Relaxed surfaces of Sr3WO6 (Cc)

Miller indices refer to the conventional cell with roughly a = 10.2 Å, b = 17.9 Å, c = 10.3 Å, beta = 108.5°. A slab's termination, or an adsorbate's site, needn't be the most stable one. Unless it was free, the lattice is the bulk crystal's, which may come from another functional.

A (111) slab (72 O, 36 Sr and 12 W atoms), relaxed in r2SCAN with the first 45 atoms held:
120
Lattice="10.1799 0 0 -3.5828 15.0763 0 0 0 27.0035" pbc="T T F"
Sr 1.497 9.483 11.319
Sr 7.854 1.193 11.395
Sr 1.253 2.06 12.008
Sr 3.135 6.094 11.995
Sr 6.709 13.512 12.096
Sr 4.997 9.403 12.17
O 1.486 13.111 12.16
O 3.208 11.155 12.421
O 4.205 13.747 12.436
O 5.504 1.141 12.475
O 1.11 4.579 12.548
O 6.63 3.637 12.612
O -1.33 5.752 12.724
O 7.426 8.768 12.981
W 4.91 2.943 13.081
O -0.193 9.697 13.079
W -1.937 10.492 13.139
O -1.218 12.29 13.155
O 2.441 8.273 13.302
O 6.437 11.229 13.288
Sr -0.023 14.675 13.272
Sr 6.587 6.274 13.441
O 9.251 1.319 13.452
O 3.186 2.183 13.615
O 4.382 4.688 13.702
O -2.395 14.916 14.047
Sr 8.711 3.686 14.116
Sr -0.034 7.381 14.075
Sr 1.235 11.351 14.242
O 4.826 7.783 14.347
Sr 4.525 12.149 14.445
Sr 6.84 0.288 14.456
Sr 2.057 4.248 14.747
O 5.501 2.373 14.825
W 3.085 8.289 15.035
W -0.084 0.694 15.082
O -1.819 10.493 15.053
O 3.504 10.127 15.167
O 5.441 14.201 15.203
O 2.528 6.494 15.343
O 2.521 13.198 15.338
O 0.844 2.309 15.399
O 7.158 4.944 15.585
O 8.158 7.496 15.676
O 0.013 14.134 15.661
O 0.406 0.371 7.898
O 3.826 8.009 7.918
O 5.895 6.127 8.512
O -0.386 14.689 8.612
Sr 3.471 10.226 8.798
Sr 1.388 7.158 8.899
Sr 5.097 14.168 8.869
Sr -0.578 2.629 8.97
Sr 3.063 3.838 9.184
W 1.576 0.022 9.289
O 7.112 2.196 9.347
W 4.838 7.309 9.324
Sr 6.894 11.02 9.286
O 0.094 9.05 9.371
O -2.649 13.267 9.447
O 5.942 8.903 9.471
O 1.854 1.878 9.567
O 0.863 4.689 9.646
O 3.429 6.026 9.633
Sr 4.939 0.91 10.049
O 8.658 5.787 10.034
O 2.01 11.676 10.03
O 4.739 12.01 10.113
O 3.044 14.226 10.114
Sr 6.628 4.449 10.277
O 9.921 0.407 10.44
O 3.436 8.554 10.441
Sr -0.306 12.464 10.516
Sr -1.796 8.153 10.561
O -1.265 14.818 11.129
O 4.283 3.254 11.202
W -0.219 5.202 11.233
O 5.484 6.826 11.152
O -2.005 10.708 11.179
O 9.302 3.395 11.261
O 0.679 6.893 11.296
W 3.068 12.696 11.287
Sr 6.353 9.086 15.707
Sr -2.007 12.884 15.679
O -0.231 5.289 15.946
O 1.388 8.77 15.914
O 8.553 1.586 16.087
Sr 4.837 5.741 16.273
Sr 3.338 1.337 16.396
O 5.489 11.636 16.723
O 0.769 11.713 16.744
O 0.66 0.043 16.796
O 5.845 0.238 16.889
O 3.984 8.214 16.867
Sr 6.558 2.853 16.956
W 8.286 6.007 16.952
W 1.395 13.549 16.991
O 4.137 3.561 17.164
Sr -0.855 9.642 17.159
Sr 2.975 10.612 17.475
Sr 4.589 14.335 17.499
Sr 0.016 3.055 17.618
O 6.645 6.6 17.638
Sr 1.492 6.673 17.576
O 8.256 4.423 17.948
O -0.82 7.115 17.982
O -2.127 11.916 18.032
O 6.988 9.602 18.057
O 2.769 12.913 18.065
W 6.246 11.353 18.334
O 0.22 14.132 18.256
O 2.271 2.22 18.395
O 3.689 5.76 18.482
W 3.107 3.926 18.761
O 1.39 4.617 18.797
Sr 5.257 7.91 18.936
Sr -2 14.282 18.906
O 6.015 13.012 19.15
O 4.88 10.461 19.214
O 3.863 3.596 20.279
